Relaxed structures from a DFT study of an adlayer of SiCl on Rh(211)

They can include metastable forms and reference structures, such as a clean host or a free molecule. Learned potentials proposed many of the starting structures, and made any amorphous part.

A slab (Cl8Rh72Si8), relaxed in rev-vdW-DF2 with the first 36 atoms held:
88
Lattice="10.4379 0 0 -2.0876 10.227 0 0 0 25" pbc="T T F"
Rh 9.394 0.852 6
Rh 7.307 2.557 6
Rh 5.219 4.261 6
Rh 3.131 5.966 6
Rh 1.044 7.67 6
Rh -1.044 9.375 6
Rh 3.479 0 6.778
Rh 1.392 1.704 6.778
Rh -0.696 3.409 6.778
Rh 7.654 5.114 6.778
Rh 5.567 6.818 6.778
Rh 3.479 8.523 6.778
Rh 5.915 0.852 7.556
Rh 3.827 2.557 7.556
Rh 1.74 4.261 7.556
Rh -0.348 5.966 7.556
Rh 8.002 7.67 7.556
Rh 5.915 9.375 7.556
Rh 0 0 8.334
Rh 8.35 1.704 8.334
Rh 6.263 3.409 8.334
Rh 4.175 5.114 8.334
Rh 2.088 6.818 8.334
Rh 0 8.523 8.334
Rh 2.436 0.852 9.112
Rh 0.348 2.557 9.112
Rh 8.698 4.261 9.112
Rh 6.611 5.966 9.112
Rh 4.523 7.67 9.112
Rh 2.436 9.375 9.112
Rh 6.959 0 9.89
Rh 4.871 1.704 9.89
Rh 2.783 3.409 9.89
Rh 0.696 5.114 9.89
Rh -1.392 6.818 9.89
Rh 6.959 8.523 9.89
Rh 9.393 0.847 10.632
Rh 7.3 2.56 10.623
Rh 5.214 4.255 10.622
Rh 3.136 5.96 10.623
Rh 1.039 7.668 10.632
Rh -1.054 9.362 10.625
Rh 9.737 3.412 11.449
Rh 3.484 8.519 11.449
Rh 1.374 1.696 11.452
Rh 7.655 5.101 11.461
Rh 5.554 6.816 11.461
Rh 1.386 10.208 11.452
Rh 5.914 0.837 12.155
Rh 3.823 2.551 12.179
Rh 1.725 4.258 12.155
Rh -0.363 5.953 12.196
Rh 7.988 7.653 12.221
Rh 5.905 9.358 12.196
Rh 8.383 1.732 12.966
Rh 6.231 3.418 12.989
Rh 4.19 5.085 12.989
Rh 2.109 6.856 12.966
Rh -0.041 8.526 13.007
Rh -2.076 10.188 13.007
Rh 2.373 0.776 13.825
Rh 0.336 2.545 13.81
Rh 6.563 5.907 13.794
Rh 2.426 9.361 13.81
Rh 8.578 4.114 14.055
Rh 4.403 7.523 14.055
Rh 4.866 1.685 14.441
Rh 2.765 3.4 14.441
Rh 6.986 0.168 14.512
Rh 0.855 5.174 14.512
Rh -1.355 6.765 14.601
Rh 6.9 8.548 14.601
Si 9.385 0.671 14.967
Si 0.868 7.625 14.967
Si 7.008 2.554 15.106
Si 3.189 5.672 15.106
Si 3.064 1.621 15.869
Si 7.214 6.705 15.918
Si -0.834 4.872 15.969
Si 4.94 8.68 15.969
Cl 9.912 1.094 16.934
Cl 1.177 8.226 16.934
Cl 6.801 2.882 17.161
Cl 3.551 5.535 17.161
Cl 2.892 1.411 17.896
Cl 6.865 6.277 17.889
Cl -0.618 4.538 17.971
Cl 4.57 8.825 17.971

A slab (Cl8Rh72Si8), relaxed in rev-vdW-DF2 with the first 36 atoms held:
88
Lattice="10.4379 0 0 -2.0876 10.227 0 0 0 25" pbc="T T F"
Rh 9.394 0.852 6
Rh 7.307 2.557 6
Rh 5.219 4.261 6
Rh 3.131 5.966 6
Rh 1.044 7.67 6
Rh -1.044 9.375 6
Rh 3.479 0 6.778
Rh 1.392 1.704 6.778
Rh -0.696 3.409 6.778
Rh 7.654 5.114 6.778
Rh 5.567 6.818 6.778
Rh 3.479 8.523 6.778
Rh 5.915 0.852 7.556
Rh 3.827 2.557 7.556
Rh 1.74 4.261 7.556
Rh -0.348 5.966 7.556
Rh 8.002 7.67 7.556
Rh 5.915 9.375 7.556
Rh 0 0 8.334
Rh 8.35 1.704 8.334
Rh 6.263 3.409 8.334
Rh 4.175 5.114 8.334
Rh 2.088 6.818 8.334
Rh 0 8.523 8.334
Rh 2.436 0.852 9.112
Rh 0.348 2.557 9.112
Rh 8.698 4.261 9.112
Rh 6.611 5.966 9.112
Rh 4.523 7.67 9.112
Rh 2.436 9.375 9.112
Rh 6.959 0 9.89
Rh 4.871 1.704 9.89
Rh 2.783 3.409 9.89
Rh 0.696 5.114 9.89
Rh -1.392 6.818 9.89
Rh 6.959 8.523 9.89
Rh 9.393 0.847 10.626
Rh 7.313 2.542 10.633
Rh 5.21 4.25 10.624
Rh 3.115 5.969 10.633
Rh 1.039 7.668 10.626
Rh -1.046 9.372 10.635
Rh 1.393 1.692 11.442
Rh 7.656 5.104 11.447
Rh 5.558 6.817 11.448
Rh 1.379 10.226 11.442
Rh 9.72 3.406 11.469
Rh 3.481 8.5 11.469
Rh 7.991 7.657 12.13
Rh 5.911 0.834 12.194
Rh 3.82 2.548 12.214
Rh 1.722 4.253 12.194
Rh -0.35 5.958 12.18
Rh 5.907 9.37 12.18
Rh 6.293 3.421 12.947
Rh 4.182 5.146 12.948
Rh 10.434 0.015 13.019
Rh 8.356 1.645 13.029
Rh 2.028 6.812 13.029
Rh 0.016 8.52 13.018
Rh 2.439 0.856 13.805
Rh 0.316 2.48 13.778
Rh 6.578 5.926 13.819
Rh 2.367 9.328 13.778
Rh 8.556 4.091 14.105
Rh 4.385 7.497 14.104
Rh 9 6.806 14.413
Rh 6.957 8.476 14.413
Rh 4.964 1.833 14.555
Rh 2.891 3.525 14.555
Rh 0.632 5.064 14.574
Rh 4.835 10.155 14.574
Si 5.157 4.185 15.016
Si -1.251 9.12 14.971
Si 7.381 2.242 15.124
Si 2.808 5.975 15.124
Si 1.07 3.117 15.855
Si 2.84 10.193 15.855
Si 9.246 5.257 16.023
Si 5.391 8.405 16.023
Cl -0.839 9.628 16.931
Cl 5.612 4.744 16.974
Cl 7.892 2.081 17.154
Cl 2.55 6.442 17.154
Cl 0.931 2.725 17.855
Cl 2.485 9.979 17.856
Cl 8.974 5.359 18.044
Cl 5.545 8.159 18.044

A slab (Cl8Rh72Si8), relaxed in rev-vdW-DF2 with the first 36 atoms held:
88
Lattice="10.4379 0 0 -2.0876 10.227 0 0 0 25" pbc="T T F"
Rh 9.394 0.852 6
Rh 7.307 2.557 6
Rh 5.219 4.261 6
Rh 3.131 5.966 6
Rh 1.044 7.67 6
Rh -1.044 9.375 6
Rh 3.479 0 6.778
Rh 1.392 1.704 6.778
Rh -0.696 3.409 6.778
Rh 7.654 5.114 6.778
Rh 5.567 6.818 6.778
Rh 3.479 8.523 6.778
Rh 5.915 0.852 7.556
Rh 3.827 2.557 7.556
Rh 1.74 4.261 7.556
Rh -0.348 5.966 7.556
Rh 8.002 7.67 7.556
Rh 5.915 9.375 7.556
Rh 0 0 8.334
Rh 8.35 1.704 8.334
Rh 6.263 3.409 8.334
Rh 4.175 5.114 8.334
Rh 2.088 6.818 8.334
Rh 0 8.523 8.334
Rh 2.436 0.852 9.112
Rh 0.348 2.557 9.112
Rh 8.698 4.261 9.112
Rh 6.611 5.966 9.112
Rh 4.523 7.67 9.112
Rh 2.436 9.375 9.112
Rh 6.959 0 9.89
Rh 4.871 1.704 9.89
Rh 2.783 3.409 9.89
Rh 0.696 5.114 9.89
Rh -1.392 6.818 9.89
Rh 6.959 8.523 9.89
Rh 9.393 0.844 10.63
Rh 7.291 2.559 10.623
Rh 5.214 4.264 10.628
Rh 3.133 5.967 10.636
Rh 1.043 7.658 10.626
Rh -1.041 9.36 10.641
Rh 9.732 3.415 11.446
Rh 3.478 8.509 11.447
Rh 1.391 1.688 11.463
Rh 7.658 5.092 11.456
Rh 5.553 6.824 11.451
Rh 1.373 10.213 11.46
Rh 1.726 4.244 12.129
Rh 5.906 0.833 12.162
Rh 3.816 2.557 12.173
Rh -0.359 5.966 12.182
Rh 7.98 7.649 12.206
Rh 5.91 9.356 12.21
Rh 8.374 1.738 12.934
Rh 6.222 3.412 12.998
Rh 4.18 5.092 13.013
Rh 2.072 6.85 13.007
Rh 0.017 8.474 13.021
Rh -2.078 10.214 13.01
Rh 2.462 9.383 13.743
Rh 0.325 2.538 13.811
Rh 6.545 5.907 13.754
Rh 4.41 7.553 14.037
Rh 2.331 0.699 14.066
Rh 8.542 4.082 14.141
Rh 4.827 1.678 14.446
Rh 2.738 3.413 14.438
Rh 0.727 5.091 14.411
Rh 6.99 0.191 14.516
Rh 9.033 6.757 14.579
Rh 6.992 8.622 14.693
Si 9.312 0.809 14.981
Si 2.97 5.773 15.039
Si -0.939 9.073 15.107
Si 6.935 2.564 15.161
Si 7.101 6.627 15.862
Si 3.108 1.764 15.979
Si -0.83 4.973 16.02
Si 4.949 8.699 15.965
Cl 9.826 1.313 16.94
Cl 3.108 5.854 17.123
Cl -0.347 8.88 17.114
Cl 6.722 2.877 17.215
Cl 6.678 6.203 17.817
Cl 4.497 8.892 17.949
Cl 2.989 1.756 18.015
Cl -0.644 4.693 18.033

A slab (Cl8Rh72Si8), relaxed in rev-vdW-DF2 with the first 36 atoms held:
88
Lattice="10.4379 0 0 -2.0876 10.227 0 0 0 25" pbc="T T F"
Rh 9.394 0.852 6
Rh 7.307 2.557 6
Rh 5.219 4.261 6
Rh 3.131 5.966 6
Rh 1.044 7.67 6
Rh -1.044 9.375 6
Rh 3.479 0 6.778
Rh 1.392 1.704 6.778
Rh -0.696 3.409 6.778
Rh 7.654 5.114 6.778
Rh 5.567 6.818 6.778
Rh 3.479 8.523 6.778
Rh 5.915 0.852 7.556
Rh 3.827 2.557 7.556
Rh 1.74 4.261 7.556
Rh -0.348 5.966 7.556
Rh 8.002 7.67 7.556
Rh 5.915 9.375 7.556
Rh 0 0 8.334
Rh 8.35 1.704 8.334
Rh 6.263 3.409 8.334
Rh 4.175 5.114 8.334
Rh 2.088 6.818 8.334
Rh 0 8.523 8.334
Rh 2.436 0.852 9.112
Rh 0.348 2.557 9.112
Rh 8.698 4.261 9.112
Rh 6.611 5.966 9.112
Rh 4.523 7.67 9.112
Rh 2.436 9.375 9.112
Rh 6.959 0 9.89
Rh 4.871 1.704 9.89
Rh 2.783 3.409 9.89
Rh 0.696 5.114 9.89
Rh -1.392 6.818 9.89
Rh 6.959 8.523 9.89
Rh 9.4 0.848 10.632
Rh 7.3 2.552 10.625
Rh 5.208 4.253 10.621
Rh 3.137 5.962 10.632
Rh 1.037 7.665 10.625
Rh -1.054 9.367 10.621
Rh 9.741 3.405 11.45
Rh 7.652 5.102 11.443
Rh 3.478 8.519 11.45
Rh 1.389 10.215 11.443
Rh 1.374 1.699 11.47
Rh 5.549 6.813 11.47
Rh 5.914 0.836 12.165
Rh 3.812 2.556 12.191
Rh 1.73 4.247 12.189
Rh -0.349 5.95 12.166
Rh 7.988 7.67 12.191
Rh 5.905 9.36 12.19
Rh 8.369 1.736 12.979
Rh 6.247 3.437 12.975
Rh 4.176 5.059 13.02
Rh 2.106 6.849 12.977
Rh -0.016 8.55 12.975
Rh 8.35 10.173 13.021
Rh 2.39 0.774 13.817
Rh 8.679 4.253 13.814
Rh 6.565 5.887 13.817
Rh 2.416 9.366 13.815
Rh 0.231 2.435 14.012
Rh 4.406 7.547 14.011
Rh 4.896 1.706 14.44
Rh -1.366 6.821 14.44
Rh 7.006 0.12 14.517
Rh 0.745 5.235 14.516
Rh 2.721 3.378 14.585
Rh 6.896 8.491 14.585
Si 7.06 2.499 14.996
Si 0.798 7.613 14.996
Si 9.436 0.611 15.056
Si 3.174 5.725 15.056
Si 3.19 1.515 15.903
Si 7.366 6.627 15.902
Si 0.8 3.506 15.968
Si 4.976 8.618 15.968
Cl 7.428 3.051 16.96
Cl 1.167 8.168 16.96
Cl 9.936 0.46 17.091
Cl 3.673 5.573 17.091
Cl 3.083 1.191 17.922
Cl 7.259 6.301 17.921
Cl 0.471 3.614 17.98
Cl 4.65 8.725 17.98

A slab (Cl10Rh72Si10), relaxed in rev-vdW-DF2 with the first 36 atoms held:
92
Lattice="10.4379 0 0 -2.0876 10.227 0 0 0 25" pbc="T T F"
Rh 9.394 0.852 6
Rh 7.307 2.557 6
Rh 5.219 4.261 6
Rh 3.131 5.966 6
Rh 1.044 7.67 6
Rh -1.044 9.375 6
Rh 3.479 0 6.778
Rh 1.392 1.704 6.778
Rh -0.696 3.409 6.778
Rh 7.654 5.114 6.778
Rh 5.567 6.818 6.778
Rh 3.479 8.523 6.778
Rh 5.915 0.852 7.556
Rh 3.827 2.557 7.556
Rh 1.74 4.261 7.556
Rh -0.348 5.966 7.556
Rh 8.002 7.67 7.556
Rh 5.915 9.375 7.556
Rh 0 0 8.334
Rh 8.35 1.704 8.334
Rh 6.263 3.409 8.334
Rh 4.175 5.114 8.334
Rh 2.088 6.818 8.334
Rh 0 8.523 8.334
Rh 2.436 0.852 9.112
Rh 0.348 2.557 9.112
Rh 8.698 4.261 9.112
Rh 6.611 5.966 9.112
Rh 4.523 7.67 9.112
Rh 2.436 9.375 9.112
Rh 6.959 0 9.89
Rh 4.871 1.704 9.89
Rh 2.783 3.409 9.89
Rh 0.696 5.114 9.89
Rh -1.392 6.818 9.89
Rh 6.959 8.523 9.89
Rh 9.394 0.852 10.639
Rh 7.3 2.549 10.649
Rh 5.218 4.261 10.639
Rh 3.133 5.973 10.61
Rh 1.046 7.673 10.586
Rh -1.037 9.378 10.61
Rh 3.476 0.008 11.449
Rh 3.487 8.521 11.449
Rh 1.396 1.7 11.47
Rh 9.722 3.393 11.491
Rh 7.643 5.091 11.492
Rh 5.561 6.821 11.47
Rh 1.729 4.237 12.142
Rh -0.355 5.956 12.1
Rh 7.981 7.656 12.141
Rh 5.906 0.84 12.215
Rh 3.807 2.543 12.205
Rh 5.905 9.352 12.205
Rh 2.054 6.838 12.931
Rh 0.026 8.494 12.931
Rh 0.005 0.001 12.964
Rh 8.333 1.708 13.043
Rh 6.27 3.393 13.043
Rh 4.175 5.119 12.965
Rh 2.394 9.324 13.766
Rh 2.329 0.686 14.017
Rh 4.38 7.533 14.018
Rh 0.272 2.428 14.052
Rh 6.5 5.867 14.052
Rh 0.643 5.134 14.347
Rh -1.36 6.771 14.346
Rh 8.555 4.088 14.385
Rh 2.735 3.557 14.555
Rh 7.116 8.505 14.554
Rh 4.848 1.776 14.657
Rh 4.948 10.218 14.657
Si 2.736 6.038 15.05
Si 9.399 0.621 15.066
Si 4.99 4.218 15.062
Si -0.89 9.002 15.05
Si 7.128 2.337 15.239
Si -0.097 3.7 15.926
Si 7.823 5.763 15.926
Si 2.979 10.038 15.885
Si 2.857 1.791 15.966
Si 5.36 8.269 15.965
Cl 2.295 6.534 17.027
Cl -0.319 8.669 17.028
Cl 9.823 0.642 17.127
Cl 4.93 4.641 17.123
Cl 7.224 2.455 17.345
Cl 2.756 9.764 17.897
Cl 2.581 1.793 17.985
Cl 0.03 3.825 17.952
Cl 7.92 5.909 17.953
Cl 5.417 7.996 17.985

A slab (Cl10Rh72Si10), relaxed in rev-vdW-DF2 with the first 36 atoms held:
92
Lattice="10.4379 0 0 -2.0876 10.227 0 0 0 25" pbc="T T F"
Rh 9.394 0.852 6
Rh 7.307 2.557 6
Rh 5.219 4.261 6
Rh 3.131 5.966 6
Rh 1.044 7.67 6
Rh -1.044 9.375 6
Rh 3.479 0 6.778
Rh 1.392 1.704 6.778
Rh -0.696 3.409 6.778
Rh 7.654 5.114 6.778
Rh 5.567 6.818 6.778
Rh 3.479 8.523 6.778
Rh 5.915 0.852 7.556
Rh 3.827 2.557 7.556
Rh 1.74 4.261 7.556
Rh -0.348 5.966 7.556
Rh 8.002 7.67 7.556
Rh 5.915 9.375 7.556
Rh 0 0 8.334
Rh 8.35 1.704 8.334
Rh 6.263 3.409 8.334
Rh 4.175 5.114 8.334
Rh 2.088 6.818 8.334
Rh 0 8.523 8.334
Rh 2.436 0.852 9.112
Rh 0.348 2.557 9.112
Rh 8.698 4.261 9.112
Rh 6.611 5.966 9.112
Rh 4.523 7.67 9.112
Rh 2.436 9.375 9.112
Rh 6.959 0 9.89
Rh 4.871 1.704 9.89
Rh 2.783 3.409 9.89
Rh 0.696 5.114 9.89
Rh -1.392 6.818 9.89
Rh 6.959 8.523 9.89
Rh 9.402 0.855 10.616
Rh 7.314 2.545 10.629
Rh 5.209 4.25 10.63
Rh 3.119 5.971 10.629
Rh 1.045 7.679 10.616
Rh -1.041 9.378 10.587
Rh 3.488 0.001 11.448
Rh 1.391 1.713 11.448
Rh 9.739 3.404 11.479
Rh 7.645 5.097 11.464
Rh 5.552 6.805 11.464
Rh 3.475 8.518 11.479
Rh 7.998 7.665 12.098
Rh 5.907 0.821 12.216
Rh 3.814 2.541 12.211
Rh 1.71 4.247 12.216
Rh -0.351 5.944 12.157
Rh 5.895 9.367 12.157
Rh -0.022 8.55 12.935
Rh -2.056 10.211 12.935
Rh 8.355 1.692 12.998
Rh 6.263 3.391 12.984
Rh 4.157 5.111 12.984
Rh 2.074 6.82 12.998
Rh 2.411 0.822 13.787
Rh 6.562 5.906 13.854
Rh 0.264 2.426 14.02
Rh 8.585 4.147 14.038
Rh 4.434 7.537 14.038
Rh 2.324 9.267 14.02
Rh 8.997 6.878 14.363
Rh 7.028 8.486 14.363
Rh 0.646 5.273 14.646
Rh 5.038 10.21 14.646
Rh 4.984 1.746 14.672
Rh 2.802 3.528 14.672
Si 5.145 4.17 14.991
Si 9.601 0.53 15.05
Si 7.336 2.371 15.114
Si 2.944 5.957 15.114
Si 0.687 7.809 15.05
Si 3.022 1.57 15.901
Si 0.861 3.454 16.008
Si 9.041 5.308 15.964
Si 5.481 8.216 15.964
Si 3.212 10.056 16.007
Cl 10.197 0.201 17.022
Cl 5.54 4.655 16.973
Cl 0.245 8.327 17.021
Cl 7.721 2.36 17.188
Cl 2.855 6.333 17.187
Cl 2.829 1.334 17.927
Cl 8.602 5.64 17.927
Cl 5.894 7.852 17.927
Cl 0.512 3.406 18.023
Cl 3.236 9.705 18.023

A slab (Cl10Rh72Si10), relaxed in rev-vdW-DF2 with the first 36 atoms held:
92
Lattice="10.4379 0 0 -2.0876 10.227 0 0 0 25" pbc="T T F"
Rh 9.394 0.852 6
Rh 7.307 2.557 6
Rh 5.219 4.261 6
Rh 3.131 5.966 6
Rh 1.044 7.67 6
Rh -1.044 9.375 6
Rh 3.479 0 6.778
Rh 1.392 1.704 6.778
Rh -0.696 3.409 6.778
Rh 7.654 5.114 6.778
Rh 5.567 6.818 6.778
Rh 3.479 8.523 6.778
Rh 5.915 0.852 7.556
Rh 3.827 2.557 7.556
Rh 1.74 4.261 7.556
Rh -0.348 5.966 7.556
Rh 8.002 7.67 7.556
Rh 5.915 9.375 7.556
Rh 0 0 8.334
Rh 8.35 1.704 8.334
Rh 6.263 3.409 8.334
Rh 4.175 5.114 8.334
Rh 2.088 6.818 8.334
Rh 0 8.523 8.334
Rh 2.436 0.852 9.112
Rh 0.348 2.557 9.112
Rh 8.698 4.261 9.112
Rh 6.611 5.966 9.112
Rh 4.523 7.67 9.112
Rh 2.436 9.375 9.112
Rh 6.959 0 9.89
Rh 4.871 1.704 9.89
Rh 2.783 3.409 9.89
Rh 0.696 5.114 9.89
Rh -1.392 6.818 9.89
Rh 6.959 8.523 9.89
Rh 9.401 0.853 10.62
Rh 7.306 2.546 10.631
Rh 5.209 4.255 10.637
Rh 3.121 5.971 10.628
Rh 1.048 7.67 10.602
Rh -1.032 9.375 10.603
Rh 3.473 0.01 11.452
Rh 1.401 1.709 11.463
Rh 9.731 3.404 11.481
Rh 7.646 5.099 11.47
Rh 5.553 6.812 11.464
Rh 3.484 8.51 11.462
Rh -0.341 5.952 12.135
Rh 7.984 7.672 12.115
Rh 5.906 0.83 12.204
Rh 3.803 2.538 12.223
Rh 1.716 4.236 12.194
Rh 5.908 9.358 12.189
Rh 0.022 0.02 12.92
Rh 0.033 8.502 12.939
Rh 8.328 1.702 12.991
Rh 6.252 3.408 13.005
Rh 4.151 5.137 13
Rh 2.04 6.818 12.996
Rh 6.573 5.962 13.831
Rh 2.407 9.332 13.771
Rh 0.238 2.431 13.993
Rh 2.329 0.685 14.076
Rh 8.531 4.115 14.126
Rh 4.4 7.553 14.082
Rh 9.027 6.8 14.325
Rh 0.611 5.131 14.525
Rh 7.166 8.553 14.479
Rh 4.949 1.741 14.664
Rh 2.791 3.504 14.654
Rh 5.044 10.224 14.651
Si 5.092 4.206 14.974
Si 9.491 0.644 15.087
Si 2.792 6.022 15.092
Si -0.838 8.973 15.101
Si 7.244 2.38 15.184
Si 3.126 9.939 15.874
Si 3.098 1.676 16.044
Si 0.861 3.425 15.999
Si 9.132 5.343 16.005
Si 5.527 8.216 15.97
Cl 5.412 4.818 16.928
Cl -0.112 8.631 17.031
Cl 9.968 0.527 17.138
Cl 2.554 6.391 17.139
Cl 7.456 2.451 17.277
Cl 8.592 5.697 17.941
Cl 3.04 9.562 17.882
Cl 0.504 3.49 18.015
Cl 5.822 7.93 17.973
Cl 2.996 1.601 18.085

A slab (Cl10Rh72Si10), relaxed in rev-vdW-DF2 with the first 36 atoms held:
92
Lattice="10.4379 0 0 -2.0876 10.227 0 0 0 25" pbc="T T F"
Rh 9.394 0.852 6
Rh 7.307 2.557 6
Rh 5.219 4.261 6
Rh 3.131 5.966 6
Rh 1.044 7.67 6
Rh -1.044 9.375 6
Rh 3.479 0 6.778
Rh 1.392 1.704 6.778
Rh -0.696 3.409 6.778
Rh 7.654 5.114 6.778
Rh 5.567 6.818 6.778
Rh 3.479 8.523 6.778
Rh 5.915 0.852 7.556
Rh 3.827 2.557 7.556
Rh 1.74 4.261 7.556
Rh -0.348 5.966 7.556
Rh 8.002 7.67 7.556
Rh 5.915 9.375 7.556
Rh 0 0 8.334
Rh 8.35 1.704 8.334
Rh 6.263 3.409 8.334
Rh 4.175 5.114 8.334
Rh 2.088 6.818 8.334
Rh 0 8.523 8.334
Rh 2.436 0.852 9.112
Rh 0.348 2.557 9.112
Rh 8.698 4.261 9.112
Rh 6.611 5.966 9.112
Rh 4.523 7.67 9.112
Rh 2.436 9.375 9.112
Rh 6.959 0 9.89
Rh 4.871 1.704 9.89
Rh 2.783 3.409 9.89
Rh 0.696 5.114 9.89
Rh -1.392 6.818 9.89
Rh 6.959 8.523 9.89
Rh 9.401 0.862 10.588
Rh 7.308 2.57 10.599
Rh 5.228 4.252 10.628
Rh 3.127 5.955 10.634
Rh 1.032 7.674 10.631
Rh -1.044 9.384 10.616
Rh -0.681 3.422 11.447
Rh 1.387 1.712 11.477
Rh 7.652 5.107 11.489
Rh 5.563 6.805 11.467
Rh 3.464 8.508 11.46
Rh 1.388 10.223 11.479
Rh 5.903 9.366 12.111
Rh 5.9 0.841 12.16
Rh 3.811 2.531 12.201
Rh 1.726 4.242 12.223
Rh -0.369 5.947 12.215
Rh 8.002 7.65 12.163
Rh 8.334 1.702 12.84
Rh 10.422 0.012 12.932
Rh 6.257 3.377 12.989
Rh 4.189 5.106 12.993
Rh 2.084 6.817 12.993
Rh -0.001 8.515 12.994
Rh 4.499 7.655 13.846
Rh 2.335 0.73 13.982
Rh 0.261 2.455 14.004
Rh 8.614 4.157 13.964
Rh 6.507 5.845 14.04
Rh 2.371 9.231 14.047
Rh 7.122 0.069 14.398
Rh 6.921 8.591 14.386
Rh 4.95 1.642 14.55
Rh -1.424 6.979 14.645
Rh 2.903 3.446 14.662
Rh 0.73 5.221 14.674
Si 3.095 5.858 14.982
Si -1.367 9.488 15.049
Si 8.615 2.02 15.122
Si 5.332 3.982 15.088
Si 0.887 7.641 15.119
Si 3.455 9.99 15.941
Si 3.198 1.51 15.983
Si 1.046 3.362 16.018
Si 9.202 5.146 15.983
Si 6.968 7.003 15.969
Cl 3.547 6.288 16.96
Cl 5.739 3.893 17.144
Cl -1.71 9.966 17.055
Cl 8.339 1.835 17.167
Cl 0.857 7.966 17.199
Cl 6.547 7.306 17.942
Cl 3.861 9.562 17.899
Cl 3.267 1.135 17.993
Cl 8.871 5.068 18.001
Cl 0.929 3.195 18.054

A slab (Cl11Rh72Si11), relaxed in rev-vdW-DF2 with the first 36 atoms held:
94
Lattice="10.4379 0 0 -2.0876 10.227 0 0 0 25" pbc="T T F"
Rh 9.394 0.852 6
Rh 7.307 2.557 6
Rh 5.219 4.261 6
Rh 3.131 5.966 6
Rh 1.044 7.67 6
Rh -1.044 9.375 6
Rh 3.479 0 6.778
Rh 1.392 1.704 6.778
Rh -0.696 3.409 6.778
Rh 7.654 5.114 6.778
Rh 5.567 6.818 6.778
Rh 3.479 8.523 6.778
Rh 5.915 0.852 7.556
Rh 3.827 2.557 7.556
Rh 1.74 4.261 7.556
Rh -0.348 5.966 7.556
Rh 8.002 7.67 7.556
Rh 5.915 9.375 7.556
Rh 0 0 8.334
Rh 8.35 1.704 8.334
Rh 6.263 3.409 8.334
Rh 4.175 5.114 8.334
Rh 2.088 6.818 8.334
Rh 0 8.523 8.334
Rh 2.436 0.852 9.112
Rh 0.348 2.557 9.112
Rh 8.698 4.261 9.112
Rh 6.611 5.966 9.112
Rh 4.523 7.67 9.112
Rh 2.436 9.375 9.112
Rh 6.959 0 9.89
Rh 4.871 1.704 9.89
Rh 2.783 3.409 9.89
Rh 0.696 5.114 9.89
Rh -1.392 6.818 9.89
Rh 6.959 8.523 9.89
Rh 9.389 0.855 10.577
Rh 7.33 2.541 10.609
Rh 5.234 4.239 10.63
Rh 3.124 5.964 10.61
Rh 1.04 7.673 10.618
Rh -1.039 9.385 10.6
Rh -0.679 3.421 11.448
Rh 5.561 6.814 11.443
Rh 3.494 0.003 11.469
Rh 1.389 1.718 11.465
Rh 7.664 5.077 11.473
Rh 3.487 8.526 11.467
Rh 7.965 7.659 12.14
Rh 5.918 0.824 12.237
Rh 3.799 2.533 12.216
Rh 1.715 4.258 12.207
Rh -0.364 5.957 12.194
Rh 5.913 9.365 12.183
Rh -0.003 0.025 12.873
Rh 8.468 1.694 12.88
Rh 4.161 5.107 12.915
Rh -0.006 8.497 12.935
Rh 6.315 3.277 12.986
Rh 2.117 6.827 12.974
Rh 6.549 5.798 13.809
Rh 2.32 0.708 13.916
Rh 2.45 9.317 13.887
Rh 8.668 4.204 13.989
Rh 4.556 7.564 14.027
Rh 0.344 2.484 14.158
Rh 8.816 7.164 14.562
Rh 4.65 1.758 14.743
Rh 2.777 3.624 14.654
Rh 0.637 5.391 14.658
Rh 6.675 9.292 14.696
Rh 7.03 1.099 14.85
Si 5.198 4.089 14.848
Si 0.887 7.76 15.018
Si -1.344 9.515 14.964
Si 3.085 5.966 15.067
Si 8.872 2.324 15.435
Si 4.191 9.273 15.518
Si 6.531 7.224 15.581
Si 2.753 1.591 15.968
Si 9.104 5.397 15.954
Si 1.055 3.708 16.166
Si 5.906 1.867 16.728
Cl 8.226 9.826 16.89
Cl 5.954 4.084 17.03
Cl 3.327 6.033 17.144
Cl 0.762 8.134 17.073
Cl 3.818 9.085 17.535
Cl 8.881 2.324 17.559
Cl 6.326 7.146 17.627
Cl 2.593 1.004 17.918
Cl 8.956 5.519 17.994
Cl 1.213 3.826 18.215
Cl 5.766 1.652 18.795
